Relaxed structures: Im-3m Na(110) on P63/mmc Ti3SiC2(0001)

5 cells of Na(110) on 8 of Ti3SiC2(0001), with [1-10] along [11-20]; the film is strained by +3.6% and +1.6% in the plane and −1.6% along its normal. The learned potential PET-MAD placed the film on the substrate, for up to three pairs of terminations. DFT then relaxed up to 6 Å on each side of the interface, with the rest of the substrate held and the rest of the film rigid, and the same atoms of each slab alone.

The interface (C32Na20Si16Ti48), relaxed in r2SCAN+rVV10:
116
Lattice="-6.1323 0 0 3.0661 -10.6214 0 0 0 40.32" pbc="T T F"
Ti -1.535 -9.736 6.805
Ti 1.531 -9.736 6.805
Ti -3.068 -7.081 6.805
Ti -0.002 -7.081 6.805
Ti -4.602 -4.426 6.805
Ti -1.535 -4.426 6.805
Ti -3.068 -1.77 6.805
Ti -0.002 -1.77 6.805
C -3.067 -8.852 7.85
C -0.001 -8.852 7.85
C -1.534 -6.197 7.85
C 1.532 -6.197 7.85
C -3.067 -3.542 7.85
C -0.001 -3.542 7.85
C -4.6 -0.886 7.85
C -1.534 -0.886 7.85
Ti -1.535 -7.966 9.163
Ti 1.531 -7.966 9.163
Ti -3.068 -5.31 9.163
Ti -0.002 -5.31 9.163
Ti -4.601 -2.655 9.163
Ti -1.535 -2.655 9.163
Ti -3.068 0 9.163
Ti -0.002 0 9.163
C -1.533 -9.738 10.44
C 1.533 -9.738 10.44
C -3.066 -7.082 10.44
C 0 -7.082 10.44
C -4.599 -4.427 10.44
C -1.533 -4.427 10.44
C -3.066 -1.772 10.44
C 0 -1.772 10.44
Ti -3.066 -8.851 11.538
Ti 0 -8.851 11.538
Ti -1.533 -6.196 11.538
Ti 1.533 -6.196 11.538
Ti -3.066 -3.541 11.538
Ti 0 -3.541 11.538
Ti -4.599 -0.885 11.538
Ti -1.533 -0.885 11.538
Si -1.533 -7.966 13.562
Si 1.533 -7.966 13.562
Si -3.066 -5.311 13.562
Si 0 -5.311 13.562
Si -4.599 -2.655 13.562
Si -1.533 -2.655 13.562
Si -3.066 0 13.562
Si 0 0 13.562
Ti -3.066 -8.851 15.586
Ti 0 -8.851 15.586
Ti -1.533 -6.196 15.586
Ti 1.533 -6.196 15.586
Ti -3.066 -3.541 15.586
Ti 0 -3.541 15.586
Ti -4.599 -0.885 15.586
Ti -1.533 -0.885 15.586
C -1.533 -9.736 16.695
C 1.533 -9.736 16.695
C -3.066 -7.081 16.695
C 0 -7.081 16.695
C -4.599 -4.426 16.695
C -1.533 -4.426 16.695
C -3.066 -1.77 16.695
C 0 -1.77 16.695
Ti -1.539 -7.968 17.947
Ti 1.529 -7.976 17.963
Ti -3.064 -5.308 17.953
Ti 0 -5.305 17.958
Ti -4.598 -2.654 17.976
Ti -1.527 -2.649 17.972
Ti -3.063 -0.001 17.971
Ti -0.007 -0.007 17.984
C 0.012 -8.846 19.242
C -1.542 -6.199 19.233
C 1.527 -6.193 19.229
C -3.047 -3.545 19.242
C 0.013 -3.526 19.243
C -3.084 -8.851 19.261
C -4.605 -0.899 19.281
C -1.536 -0.889 19.319
Ti -1.524 -9.709 20.316
Ti -3.068 -7.074 20.308
Ti -0.016 -7.085 20.31
Ti -4.572 -4.452 20.329
Ti -1.526 -4.415 20.325
Ti 1.514 -9.727 20.407
Ti -3.055 -1.767 20.361
Ti 0.009 -1.787 20.391
Si -1.696 -7.859 22.41
Si 0.257 -3.478 22.426
Si -3.283 -0.066 22.401
Si -2.767 -5.533 22.451
Si -2.105 -3.153 22.525
Si -2.632 -10.167 22.57
Si 0.661 -8.246 22.583
Si 0.989 -5.763 22.55
Na -4.15 -2.345 24.477
Na -1.195 -0.952 24.46
Na -3.721 -7.34 24.763
Na -0.939 -4.994 24.797
Na -0.899 -9.303 24.981
Na -3.986 -4.961 27.632
Na 2.144 -9.35 27.761
Na -0.926 -2.842 27.769
Na -0.917 -7.123 27.865
Na -3.986 -0.827 27.868
Na -0.925 -9.275 30.842
Na -3.991 -7.151 30.842
Na -0.925 -5.027 30.842
Na -3.991 -2.902 30.842
Na -0.925 -0.778 30.842
Na 2.142 -9.271 33.75
Na -0.925 -7.147 33.75
Na -3.991 -5.023 33.75
Na -0.925 -2.898 33.75
Na -3.991 -0.774 33.75

The strained slab of Im-3m Na(110) alone (Na20), relaxed in r2SCAN+rVV10:
20
Lattice="-6.1323 0 0 3.0661 -10.6214 0 0 0 22.4" pbc="T T F"
Na -0.906 -9.298 6.856
Na -3.975 -7.163 6.861
Na -0.903 -5.044 6.86
Na -3.971 -2.914 6.854
Na -0.908 -0.795 6.855
Na 2.149 -9.289 9.721
Na -0.916 -7.168 9.721
Na -3.978 -5.04 9.726
Na -0.915 -2.909 9.724
Na -3.98 -0.789 9.715
Na -0.924 -9.284 12.639
Na -3.99 -7.16 12.639
Na -0.924 -5.035 12.639
Na -3.99 -2.911 12.639
Na -0.924 -0.787 12.639
Na 2.142 -9.28 15.546
Na -0.924 -7.156 15.546
Na -3.99 -5.031 15.546
Na -0.924 -2.907 15.546
Na -3.99 -0.783 15.546

The interface (C32Na20Si16Ti48), relaxed in r2SCAN+rVV10:
116
Lattice="-6.1323 0 0 3.0661 -10.6214 0 0 0 40.96" pbc="T T F"
Si -3.062 -10.613 6.795
Si 0.004 -10.613 6.795
Si -1.529 -7.958 6.795
Si 1.538 -7.958 6.795
Si -3.062 -5.303 6.795
Si 0.004 -5.303 6.795
Si -4.595 -2.647 6.795
Si -1.529 -2.647 6.795
Ti -3.066 -8.85 8.936
Ti 0 -8.85 8.936
Ti -1.533 -6.195 8.936
Ti 1.533 -6.195 8.936
Ti -3.066 -3.539 8.936
Ti 0 -3.539 8.936
Ti -4.599 -0.884 8.936
Ti -1.533 -0.884 8.936
C -1.533 -9.737 10.053
C 1.533 -9.737 10.053
C -3.066 -7.081 10.053
C 0 -7.081 10.053
C -4.599 -4.426 10.053
C -1.533 -4.426 10.053
C -3.066 -1.771 10.053
C 0 -1.771 10.053
Ti -1.533 -7.965 11.328
Ti 1.533 -7.965 11.328
Ti -3.066 -5.31 11.328
Ti 0 -5.31 11.328
Ti -4.599 -2.655 11.328
Ti -1.533 -2.655 11.328
Ti -3.066 0.001 11.328
Ti 0 0.001 11.328
C -3.066 -8.851 12.616
C 0 -8.851 12.616
C -1.533 -6.196 12.616
C 1.533 -6.196 12.616
C -3.066 -3.541 12.616
C 0 -3.541 12.616
C -4.599 -0.885 12.616
C -1.533 -0.885 12.616
Ti -1.533 -9.736 13.725
Ti 1.533 -9.736 13.725
Ti -3.066 -7.081 13.725
Ti 0 -7.081 13.725
Ti -4.599 -4.426 13.725
Ti -1.533 -4.426 13.725
Ti -3.066 -1.77 13.725
Ti 0 -1.77 13.725
Si -1.533 -7.966 15.748
Si 1.533 -7.966 15.748
Si -3.066 -5.311 15.748
Si 0 -5.311 15.748
Si -4.599 -2.655 15.748
Si -1.533 -2.655 15.748
Si -3.066 0 15.748
Si 0 0 15.748
Ti -1.533 -9.736 17.772
Ti 1.533 -9.736 17.772
Ti -3.066 -7.081 17.772
Ti 0 -7.081 17.772
Ti -4.599 -4.426 17.772
Ti -1.533 -4.426 17.772
Ti -3.066 -1.77 17.772
Ti 0 -1.77 17.772
C -3.064 -8.851 18.875
C 0.002 -8.851 18.875
C -1.531 -6.195 18.876
C 1.535 -6.195 18.875
C -3.064 -3.54 18.875
C 0.002 -3.54 18.875
C -4.597 -0.885 18.875
C -1.531 -0.885 18.875
Ti 0.002 -10.619 20.136
Ti -1.529 -7.964 20.136
Ti 1.533 -7.966 20.134
Ti -3.062 -5.31 20.133
Ti 0 -5.311 20.137
Ti -4.601 -2.654 20.134
Ti -1.528 -2.656 20.135
Ti -6.131 -0.002 20.133
C -1.53 -9.736 21.46
C 1.53 -9.739 21.461
C -3.061 -7.084 21.459
C 0.002 -7.08 21.467
C -4.6 -4.426 21.457
C -1.533 -4.428 21.465
C -3.064 -1.767 21.457
C 0.005 -1.775 21.468
Ti -3.068 -8.858 22.48
Ti 0.001 -8.844 22.509
Ti -1.53 -6.195 22.512
Ti 1.551 -6.193 22.488
Ti 0.003 -3.55 22.509
Ti -3.071 -3.531 22.48
Ti -4.586 -0.877 22.499
Ti -1.525 -0.89 22.498
Na 0.478 -10.415 25.434
Na 0.474 -1.958 25.428
Na -2.533 -8.194 25.482
Na 0.46 -6.191 25.457
Na -2.524 -4.171 25.482
Na -2.525 -10.43 28.503
Na 0.542 -8.303 28.526
Na 0.542 -4.068 28.523
Na -2.527 -1.943 28.508
Na -2.524 -6.186 28.578
Na 0.52 -10.435 31.571
Na -2.546 -8.31 31.571
Na 0.52 -6.186 31.571
Na -2.546 -4.062 31.571
Na 0.52 -1.937 31.571
Na -2.546 -10.431 34.479
Na 0.52 -8.306 34.479
Na -2.546 -6.182 34.479
Na 0.52 -4.058 34.479
Na -2.546 -1.933 34.479
